Relaxed structures from a DFT study of an As dangling bond (backed by one As, one Ga and one In) near the interface of Al2O3 on As-terminated In0.5Ga0.5As(001)

They can include metastable forms and reference structures, such as a clean host or a free molecule. Learned potentials proposed many of the starting structures, and made any amorphous part.

A reaction's end (Al58As56Ga24H5In24O81, charge +1), relaxed in r2SCAN:
248
Lattice="11.849 0 0 0 11.7451 0 -0.5169 -0.4714 31.2563" pbc="T T T"
As 7.911 2.038 0.23
As 4.091 4.709 0.173
As 0.532 6.571 0.238
As 8.311 7.83 0.185
As 9.71 9.904 0.203
As 0.961 0.807 0.276
As 10.598 4.823 0.295
H 5.181 5.749 0.38
As 3.774 9.526 0.934
In 6.238 8.88 1.408
In 5.687 2.941 1.58
In 11.8 2.86 1.566
Ga 2.414 5.804 1.64
In 11.488 8.706 1.709
Ga 8.713 11.639 1.709
Ga 9.046 5.962 1.807
Ga 2.535 11.618 1.849
As 3.855 7.617 2.636
As 7.354 4.47 2.976
As 4.116 1.4 3.057
As 10.053 1.502 3.066
As 1.418 4.262 3.246
As 1.192 10.174 3.273
As 7.35 10.284 3.276
As 10.127 7.34 3.466
In 5.652 -0.023 4.649
Ga 2.837 2.864 4.633
Ga 8.654 2.921 4.551
In 5.879 5.817 4.641
Ga 2.678 8.778 4.599
In 11.531 0.046 4.667
In 11.703 5.731 4.753
Ga 8.717 8.836 4.762
As 4.16 4.414 6.047
As 1.424 1.421 6.088
As 7.305 1.454 6.056
As 9.996 4.315 6.123
As 1.442 7.277 6.128
As 4.074 10.214 6.084
As 7.296 7.376 6.155
As 10.056 10.288 6.206
Ga 2.745 -0.061 7.585
Ga 8.654 0.003 7.597
In 5.75 2.92 7.578
In 11.653 2.868 7.582
Ga 2.784 5.83 7.588
Ga 8.663 5.824 7.593
In 5.667 8.808 7.636
In 11.679 8.761 7.61
As 4.134 1.423 9.027
As 1.402 4.364 9.027
As 10.034 7.296 9.048
As 10.051 1.413 9.054
As 7.312 4.38 9.08
As 4.123 7.263 9.068
As 1.413 10.229 9.085
As 7.309 10.271 9.061
In 11.638 -0.057 10.546
Ga 2.763 2.888 10.5
Ga 8.707 2.894 10.508
In 11.611 5.789 10.523
Ga 2.756 8.709 10.537
Ga 8.674 8.786 10.536
In 5.733 -0.023 10.57
In 5.688 5.812 10.583
As 1.379 1.461 11.967
As 7.354 1.48 12.004
As 4.109 4.303 12.041
As 10.067 4.283 12.022
As 1.351 7.247 11.984
As 7.301 7.299 11.994
As 4.175 10.14 11.963
As 10.063 10.225 12.027
Ga 2.778 -0.087 13.288
Ga 8.649 5.774 13.397
Ga 8.742 0.038 13.469
Ga 2.655 5.737 13.466
In -0.207 8.712 13.508
In -0.18 2.858 13.586
In 5.779 2.902 13.556
In 5.74 8.716 13.578
As 4.127 1.298 14.782
As 1.423 10.308 14.8
As 4.001 7.175 14.906
As 9.961 7.186 14.875
As 7.402 10.326 14.884
As 7.314 4.472 15.048
As 10.118 1.392 15.121
As 1.377 4.309 15.125
Ga 8.768 8.827 16.313
Ga 2.841 8.907 16.262
In 5.608 -0.158 16.369
Ga 2.771 2.579 16.4
Ga 8.692 2.969 16.46
In 11.512 5.822 16.497
In -0.1 -0.184 16.601
In 5.498 5.769 16.561
As 0.75 8.018 17.488
As 6.578 8 17.515
H 8.418 0.353 17.709
As 4.547 3.564 17.742
As 2.111 0.632 17.773
As 7.315 1.395 17.755
As 10.636 9.51 17.916
As 4.667 9.633 17.863
As 9.993 4.506 18.252
H 1.088 7.746 18.941
Al 2.998 3.948 19.451
O 9.575 -0.256 19.742
O 1.393 4.651 19.785
O 6.861 5.88 19.834
Al -0.176 3.731 19.891
Al 6.901 7.819 19.916
O -0.011 1.941 19.988
Al 8.62 5.685 19.976
Al 1.572 1.042 20.088
Al 7.459 1.728 20.189
O 6.919 9.586 20.21
O 4.484 0.324 20.327
O 8.767 7.461 20.386
Al 10.391 1.025 20.501
O 9.13 2.314 20.532
Al 8.31 10.645 20.522
O 3.808 5.139 20.59
Al 5.598 10.793 20.62
O 2.745 2.488 20.661
O 6.083 2.77 20.713
Al 4.489 1.933 20.78
O 7.101 0.148 20.936
Al 5.462 5.721 20.893
Al 2.113 5.813 21.082
O 5.433 7.487 21.107
O 1.154 -0.15 21.282
O 2.605 7.488 21.45
O 11.143 3.841 21.624
O 8.724 4.924 21.604
Al 9.841 8.214 21.645
O 0.368 6.348 21.67
O -0.307 8.862 21.841
O 9.124 9.84 21.874
Al 9.335 3.298 22.03
Al 4.119 8.283 22.036
O 4.715 10 22.023
O 10.502 0.695 22.279
O 6.229 5.095 22.423
Al 1.051 7.817 22.443
Al 0.662 10.367 22.365
O 4.411 2.606 22.516
Al 6.173 3.292 22.47
O 1.998 4.743 22.545
O 7.792 2.521 22.652
Al 2.714 3.168 22.745
Al 0.194 4.938 22.696
Al 7.915 5.857 22.928
O 9.268 7.128 22.968
O 1.929 9.361 23.064
Al 9.749 10.82 23.203
Al 11.419 1.804 23.333
O 1.239 2.398 23.298
Al 4.789 10.926 23.585
O 5.896 0.691 23.738
O 10.102 2.954 23.693
O 4.079 7.676 23.747
O 11.414 10.669 23.819
O 8.472 -0.03 23.997
Al 7.482 1.429 24.006
O 3.533 0.446 24.139
O 1.153 7.312 24.179
O 6.106 3.099 24.324
O 7.09 7.018 24.254
Al 4.637 1.876 24.43
O 8.303 4.813 24.398
O -0.404 5.12 24.389
O 6.123 9.951 24.379
O 9.061 9.396 24.538
O 3.223 3.224 24.627
Al 8.827 7.675 24.605
Al 2.559 8.532 24.602
Al 5.388 7.146 24.798
Al 9.944 4.241 24.927
O 3.77 9.909 24.886
Al 7.712 10.399 24.944
O 0.007 1.313 24.984
Al 6.656 4.584 25.107
Al 1.544 2.307 25.214
O 5.087 5.44 25.272
Al -0.108 -0.363 25.398
Al 0.721 6.111 25.431
Al 3.02 -0.374 25.701
O 7.931 1.606 25.794
Al 3.565 4.562 25.799
O 9.687 6.936 25.891
O 2.407 5.824 25.962
Al 5.324 9.8 26.01
O 1.362 10.639 25.963
O 4.966 1.824 26.25
O 2.466 1.214 26.308
O 0.996 3.55 26.288
O 5.334 8.045 26.348
O 2.237 8.341 26.376
O 10.395 0.014 26.528
O 9.851 3.402 26.474
Al 9.545 1.615 26.625
O 7.115 10.222 26.592
Al 6.571 2.249 26.732
O 6.793 4.021 26.748
O 4.364 10.967 26.98
O 0.268 6.619 27.148
Al 10.326 7.671 27.336
O 11.185 9.231 27.338
O 3.585 3.756 27.416
Al 1.175 9.464 27.401
Al 3.55 1.941 27.524
Al 2.215 6.881 27.513
Al 1.124 3.528 28.014
Al 10.718 10.827 28.048
Al 5.224 7.537 28.064
O 8.559 8.35 28.118
O 3.889 6.415 28.237
Al 7.78 9.932 28.22
Al 9.708 3.648 28.341
Al 6.754 4.768 28.34
O 6.916 1.891 28.384
O 9.407 1.869 28.406
O 6.626 6.524 28.42
O 0.583 11.06 28.446
O -0.472 4.071 28.646
O 1.925 2.039 28.666
O 1.772 5.166 28.665
O 1.862 8.339 28.735
Al 4.788 11.104 28.728
O 9.091 11.061 28.687
O 8.447 4.829 28.756
O 10.245 6.685 28.821
O 4.479 1.227 28.909
Al 3.646 4.77 28.948
O 4.73 9.005 28.925
Al -0.035 5.799 28.962
O 6.592 11.017 29.037
Al 8.424 6.778 29.056
Al 8.024 0.721 29.211
O 5.447 3.999 29.22
Al 1.657 0.388 29.439
O 3.07 10.901 29.456
Al 5.718 2.254 29.672
Al 3.111 9.115 29.716
H 0.409 8.884 30.473
H 0.267 9.577 30.724

A reaction's end (Al58As56Ga24H5In24O81, charge +1), relaxed in HSE06:
248
Lattice="11.849 0 0 0 11.7451 0 -0.5169 -0.4714 31.2563" pbc="T T T"
As 0.941 0.737 0.218
As 7.973 2.129 0.235
As 4.162 4.709 0.187
As 8.162 7.714 0.304
As 10.686 4.83 0.384
H 5.265 5.739 0.377
As 0.677 6.512 0.496
As 3.482 9.339 0.616
As 9.635 9.687 0.737
In -0.009 2.758 1.565
In 5.789 8.74 1.587
Ga 2.672 11.463 1.593
In 5.718 2.946 1.701
Ga 8.535 0.062 1.762
Ga 2.648 5.719 1.895
Ga 9.045 5.894 1.881
In 11.725 8.572 1.975
As 4.128 1.289 3.012
As 10.124 1.401 3.118
As 7.403 4.401 3.118
As 4.211 7.186 3.184
As 7.293 10.177 3.198
As 1.442 4.12 3.292
As 1.432 10.139 3.315
As 10.155 7.237 3.551
Ga 8.713 2.826 4.6
Ga 2.869 2.718 4.682
In 5.739 5.716 4.703
Ga 2.837 8.637 4.694
In 11.615 11.617 4.682
In 5.684 11.657 4.65
In 11.757 5.618 4.816
Ga 8.678 8.74 4.788
As 1.44 1.294 6.135
As 7.341 1.355 6.088
As 4.195 4.198 6.165
As 10.048 4.215 6.181
As 1.477 7.184 6.181
As 7.3 7.224 6.174
As 4.161 10.147 6.153
As 10.069 10.176 6.208
Ga 8.69 -0.095 7.616
In 11.697 2.764 7.625
Ga 2.818 5.695 7.617
Ga 8.694 5.747 7.62
In 11.689 8.652 7.635
Ga 2.784 11.583 7.637
In 5.784 2.766 7.659
In 5.738 8.696 7.668
As 4.167 1.299 9.11
As 10.081 1.321 9.084
As 1.424 4.265 9.08
As 7.341 4.286 9.107
As 4.154 7.17 9.083
As 10.065 7.199 9.096
As 1.425 10.123 9.11
As 7.349 10.179 9.099
Ga 2.795 2.799 10.543
Ga 8.736 2.813 10.534
In 5.77 -0.139 10.621
In 11.669 -0.145 10.566
In 5.718 5.728 10.593
In 11.642 5.699 10.56
Ga 2.784 8.612 10.557
Ga 8.71 8.704 10.571
As 1.394 1.378 11.999
As 7.375 1.401 12.032
As 1.375 7.165 12.019
As 7.313 7.224 12.016
As 4.197 10.044 12.004
As 4.14 4.236 12.07
As 10.091 4.204 12.058
As 10.095 10.156 12.059
Ga 2.803 -0.161 13.311
Ga 8.667 5.709 13.411
Ga 8.771 -0.026 13.493
Ga 2.686 5.668 13.498
In -0.175 8.649 13.525
In -0.156 2.784 13.609
In 5.803 2.834 13.568
In 5.761 8.631 13.61
As 4.144 1.247 14.801
As 1.44 10.245 14.831
As 9.981 7.137 14.882
As 7.415 10.263 14.9
As 4.022 7.112 14.955
As 7.32 4.418 15.062
As 10.142 1.335 15.152
As 1.39 4.245 15.15
Ga 8.795 8.78 16.32
Ga 2.855 8.855 16.294
In 5.626 -0.209 16.366
Ga 2.779 2.521 16.42
Ga 8.709 2.93 16.463
In 11.533 5.786 16.488
In -0.075 -0.235 16.617
In 5.527 5.712 16.592
As 0.749 7.977 17.502
As 6.582 7.973 17.516
H 8.429 0.32 17.721
As 7.321 1.358 17.745
As 2.138 0.569 17.796
As 4.569 3.494 17.776
As 10.654 9.469 17.925
As 4.688 9.603 17.876
As 9.989 4.507 18.241
H 1.073 7.682 18.953
Al 3.001 3.958 19.441
O 9.582 -0.245 19.734
O 1.4 4.662 19.753
O 6.875 5.9 19.835
Al -0.17 3.737 19.856
Al 6.907 7.844 19.911
O -0.011 1.948 19.964
Al 8.632 5.716 19.965
Al 1.564 1.04 20.089
Al 7.458 1.737 20.164
O 6.926 9.611 20.202
O 4.494 0.359 20.326
O 8.764 7.486 20.414
Al 10.387 1.044 20.484
O 9.123 2.33 20.507
Al 8.311 10.672 20.511
O 3.813 5.166 20.568
Al 5.601 10.819 20.599
Al 4.503 1.978 20.735
O 2.734 2.51 20.688
O 6.104 2.798 20.696
O 7.102 0.168 20.928
Al 5.47 5.748 20.878
Al 2.12 5.845 21.041
O 5.442 7.511 21.094
O 1.125 -0.126 21.297
O 2.619 7.522 21.415
O 11.145 3.85 21.586
O 8.753 4.959 21.594
O 0.377 6.388 21.593
Al 9.825 8.257 21.667
O -0.326 8.883 21.867
O 9.119 9.886 21.878
Al 9.331 3.315 21.995
Al 4.131 8.32 22.003
O 4.719 10.039 22.013
O 10.485 0.734 22.267
Al 6.185 3.324 22.444
O 6.25 5.126 22.408
Al 1.065 7.838 22.403
Al 0.629 10.393 22.374
O 4.426 2.659 22.49
O 1.973 4.757 22.493
O 7.795 2.549 22.639
Al 0.177 4.987 22.613
Al 2.706 3.182 22.662
Al 7.938 5.897 22.901
O 9.268 7.175 23.001
O 1.896 9.383 23.054
Al 9.721 10.874 23.209
Al 11.42 1.839 23.302
O 1.247 2.413 23.281
Al 4.778 10.987 23.568
O 10.094 2.973 23.652
O 4.092 7.73 23.713
O 5.882 0.75 23.756
O 11.394 10.753 23.824
O 8.457 0.03 24.025
Al 7.458 1.491 24.012
O 3.53 0.523 24.106
O 1.243 7.245 24.092
O 7.073 7.03 24.238
O 6.132 3.151 24.306
O 11.424 5.162 24.302
Al 4.627 1.957 24.411
O 8.338 4.864 24.369
O 6.105 10.02 24.384
O 9.026 9.445 24.512
O 3.22 3.307 24.588
Al 8.773 7.728 24.625
Al 2.561 8.549 24.556
Al 5.373 7.175 24.768
O 3.737 9.973 24.849
Al 9.96 4.254 24.86
Al 7.691 10.447 24.948
O -0.033 1.438 25.004
Al 6.683 4.659 25.051
Al 1.538 2.426 25.164
O 5.107 5.473 25.24
Al 0.858 5.99 25.318
Al -0.126 -0.248 25.386
Al 3.006 -0.275 25.652
O 7.887 1.664 25.815
Al 3.605 4.611 25.783
O 2.526 5.933 25.948
O 1.343 10.769 25.948
O 9.465 7.083 26.049
Al 5.264 9.834 25.977
O 1.01 3.772 26.172
O 2.448 1.334 26.255
O 4.928 2.015 26.25
O 5.305 8.078 26.302
O 2.2 8.454 26.312
O 9.866 3.453 26.429
O 10.324 0.056 26.475
Al 9.521 1.673 26.578
O 7.107 10.165 26.599
Al 6.547 2.374 26.737
O 6.835 4.133 26.706
O 0.309 6.673 26.879
O 4.415 11.141 26.854
Al 10.653 7.53 27.204
O 11.13 9.248 27.316
Al 1.138 9.579 27.349
O 3.478 3.879 27.444
Al 3.485 2.066 27.51
Al 2.168 7.002 27.463
Al 1.139 3.709 27.929
Al 5.226 7.628 28.038
Al 10.63 10.861 27.982
Al 9.716 3.71 28.279
Al 6.763 4.867 28.293
O 3.866 6.544 28.261
Al 7.596 10.159 28.261
O 9.398 1.942 28.355
O 6.906 2.104 28.415
O 6.682 6.633 28.372
O 0.463 11.146 28.375
O 1.832 2.157 28.579
O 11.37 4.142 28.628
O 1.801 8.466 28.649
Al 4.722 11.296 28.616
O 1.693 5.332 28.691
O 8.352 8.601 28.743
O 9.025 11.142 28.699
O 8.464 4.885 28.759
O 10.311 6.792 28.814
O 4.745 9.181 28.754
O 4.443 1.395 28.881
Al 3.623 4.911 28.971
O 6.502 11.287 28.997
Al 8.025 0.908 29.209
O 5.426 4.159 29.176
Al 8.455 6.734 29.173
O 2.982 11.062 29.164
Al 1.549 0.489 29.339
Al -0.081 5.746 29.351
H 8.914 8.919 29.48
Al 3.095 9.295 29.569
Al 5.662 2.413 29.687
H 9.793 9.427 30.637

A reaction's end (Al58As56Ga24H5In24O81, charge +1), relaxed in HSE06:
248
Lattice="11.849 0 0 0 11.7451 0 -0.5169 -0.4714 31.2563" pbc="T T T"
As 7.914 2.047 0.227
As 4.106 4.713 0.167
As 0.517 6.566 0.218
As 8.319 7.837 0.193
As 9.716 9.9 0.198
As 0.955 0.805 0.269
As 10.603 4.814 0.278
H 5.189 5.76 0.379
As 3.786 9.542 0.919
In 6.236 8.869 1.41
In 5.681 2.938 1.568
In 11.806 2.861 1.556
Ga 2.409 5.81 1.614
In 11.491 8.698 1.697
Ga 8.718 11.636 1.701
Ga 9.056 5.956 1.795
Ga 2.543 11.623 1.833
As 3.849 7.643 2.586
As 7.363 4.45 2.964
As 4.128 1.395 3.051
As 10.066 1.496 3.055
As 1.421 4.267 3.232
As 1.197 10.168 3.251
As 7.352 10.279 3.267
As 10.14 7.332 3.456
Ga 8.668 2.908 4.543
In 5.662 -0.028 4.644
Ga 2.839 2.858 4.619
Ga 2.687 8.776 4.579
In 11.542 0.035 4.651
In 5.945 5.744 4.702
In 11.711 5.728 4.746
Ga 8.727 8.832 4.749
As 1.423 1.416 6.079
As 7.309 1.448 6.053
As 10.009 4.311 6.118
As 4.164 4.396 6.054
As 1.448 7.274 6.116
As 4.084 10.209 6.074
As 7.313 7.376 6.164
As 10.069 10.284 6.196
Ga 2.751 -0.066 7.578
Ga 8.662 -0.004 7.592
In 5.755 2.905 7.583
In 11.659 2.862 7.575
Ga 2.789 5.83 7.587
Ga 8.681 5.821 7.599
In 5.668 8.804 7.631
In 11.688 8.757 7.6
As 4.142 1.413 9.03
As 1.403 4.358 9.023
As 10.061 1.41 9.05
As 7.314 4.375 9.077
As 4.133 7.261 9.067
As 10.053 7.295 9.05
As 1.413 10.224 9.08
As 7.311 10.264 9.056
In 11.643 -0.061 10.543
Ga 2.768 2.886 10.5
Ga 8.711 2.889 10.507
In 11.622 5.784 10.524
Ga 2.761 8.708 10.538
Ga 8.68 8.782 10.536
In 5.74 -0.032 10.568
In 5.694 5.807 10.58
As 1.378 1.459 11.967
As 7.353 1.474 12.003
As 4.118 4.302 12.041
As 10.074 4.282 12.02
As 1.354 7.244 11.987
As 7.3 7.297 11.992
As 4.185 10.138 11.964
As 10.071 10.224 12.027
Ga 2.785 -0.086 13.288
Ga 8.649 5.77 13.396
Ga 8.746 0.035 13.472
Ga 2.662 5.736 13.471
In -0.203 8.711 13.507
In -0.179 2.857 13.584
In 5.781 2.897 13.554
In 5.742 8.712 13.578
As 4.13 1.302 14.788
As 1.426 10.305 14.798
As 4.01 7.179 14.913
As 9.966 7.186 14.873
As 7.395 10.323 14.885
As 7.309 4.469 15.048
As 10.124 1.394 15.122
As 1.37 4.31 15.126
Ga 8.77 8.827 16.307
Ga 2.842 8.91 16.267
In 5.608 -0.154 16.37
Ga 2.765 2.585 16.403
Ga 8.696 2.973 16.465
In 11.511 5.827 16.496
In -0.089 -0.18 16.588
In 5.498 5.766 16.562
As 0.736 8.03 17.475
As 6.571 8.001 17.513
H 8.425 0.353 17.706
As 4.554 3.558 17.744
As 2.121 0.621 17.77
As 7.319 1.391 17.753
As 10.639 9.523 17.895
As 4.679 9.634 17.859
As 10.001 4.506 18.254
H 1.071 7.755 18.927
Al 3.002 3.938 19.459
O 9.565 -0.253 19.745
O 1.399 4.64 19.792
O 6.863 5.883 19.84
Al -0.171 3.721 19.899
Al 6.897 7.816 19.916
O -0.014 1.932 19.988
Al 8.621 5.688 19.981
Al 1.564 1.026 20.089
Al 7.46 1.718 20.189
O 6.918 9.582 20.215
O 4.48 0.311 20.332
O 8.768 7.461 20.386
Al 10.386 1.021 20.506
O 9.127 2.312 20.533
Al 8.305 10.645 20.522
O 3.811 5.133 20.594
Al 5.595 10.784 20.623
O 2.749 2.476 20.67
O 6.081 2.755 20.716
Al 4.491 1.918 20.784
O 7.093 0.141 20.931
Al 5.463 5.718 20.896
Al 2.117 5.801 21.09
O 5.43 7.481 21.11
O 1.133 -0.166 21.278
O 2.605 7.479 21.452
O 11.147 3.831 21.629
O 8.729 4.92 21.605
O 0.378 6.331 21.676
Al 9.826 8.215 21.652
O -0.319 8.843 21.849
O 9.125 9.845 21.872
Al 9.335 3.292 22.03
Al 4.116 8.277 22.038
O 4.711 9.993 22.028
O 10.497 0.694 22.283
O 6.233 5.083 22.421
Al 1.049 7.805 22.443
Al 0.643 10.354 22.364
O 4.414 2.595 22.517
Al 6.174 3.28 22.469
O 2.005 4.731 22.548
O 7.792 2.513 22.653
Al 2.717 3.155 22.736
Al 0.203 4.923 22.702
Al 7.913 5.843 22.928
O 9.24 7.13 22.966
O 1.913 9.352 23.061
Al 9.736 10.817 23.211
Al 11.422 1.802 23.325
O 1.239 2.398 23.292
Al 4.782 10.92 23.589
O 5.894 0.686 23.747
O 10.105 2.95 23.69
O 4.073 7.675 23.748
O 11.4 10.665 23.822
O 8.462 -0.032 24.005
Al 7.474 1.43 24.011
O 3.535 0.439 24.141
O 1.154 7.301 24.175
O 6.111 3.094 24.324
O 7.075 6.989 24.269
Al 4.636 1.87 24.432
O 8.307 4.806 24.396
O -0.404 5.115 24.393
O 6.108 9.946 24.384
O 9.033 9.392 24.525
O 3.224 3.215 24.621
Al 8.806 7.671 24.603
Al 2.547 8.526 24.598
Al 5.371 7.135 24.802
Al 9.946 4.229 24.923
O 3.757 9.903 24.887
Al 7.693 10.399 24.942
O 0.02 1.308 24.97
Al 6.65 4.593 25.094
Al 1.55 2.301 25.205
O 5.071 5.429 25.263
Al -0.109 -0.359 25.395
Al 0.72 6.113 25.434
Al 3.016 -0.378 25.701
O 7.924 1.608 25.796
Al 3.55 4.552 25.796
O 9.677 6.962 25.89
O 2.405 5.825 25.963
Al 5.312 9.79 26.01
O 1.355 10.641 25.966
O 4.962 1.833 26.248
O 2.468 1.21 26.303
O 1.011 3.545 26.279
O 5.321 8.036 26.348
O 2.213 8.338 26.367
O 10.401 0.033 26.528
O 9.847 3.398 26.472
Al 9.532 1.62 26.632
O 7.105 10.207 26.589
Al 6.565 2.265 26.721
O 6.788 4.034 26.738
O 4.363 10.966 26.972
O 0.272 6.615 27.152
Al 10.287 7.694 27.342
O 11.17 9.239 27.338
O 3.577 3.755 27.414
Al 1.159 9.462 27.396
Al 3.544 1.942 27.518
Al 2.207 6.884 27.509
Al 1.13 3.53 28.004
Al 10.713 10.837 28.043
Al 5.215 7.536 28.065
O 8.552 8.356 28.127
O 3.878 6.419 28.24
Al 7.772 9.938 28.216
Al 9.703 3.652 28.343
Al 6.748 4.773 28.332
O 6.91 1.9 28.373
O 9.397 1.876 28.408
O 6.618 6.527 28.424
O 0.574 11.057 28.446
O -0.473 4.072 28.627
O 1.922 2.037 28.658
O 1.77 5.159 28.666
O 1.86 8.348 28.725
Al 4.785 11.112 28.716
O 9.082 11.07 28.673
O 8.438 4.831 28.752
O 10.232 6.684 28.806
O 4.478 1.23 28.902
Al 3.637 4.771 28.941
Al -0.044 5.801 28.935
O 4.727 9.008 28.918
O 6.588 11.025 29.028
Al 8.415 6.777 29.061
Al 8.012 0.727 29.201
O 5.443 4.003 29.211
Al 1.653 0.388 29.43
O 3.07 10.909 29.443
Al 5.715 2.261 29.659
Al 3.107 9.126 29.702
H 0.443 8.887 30.516
H 0.298 9.585 30.755
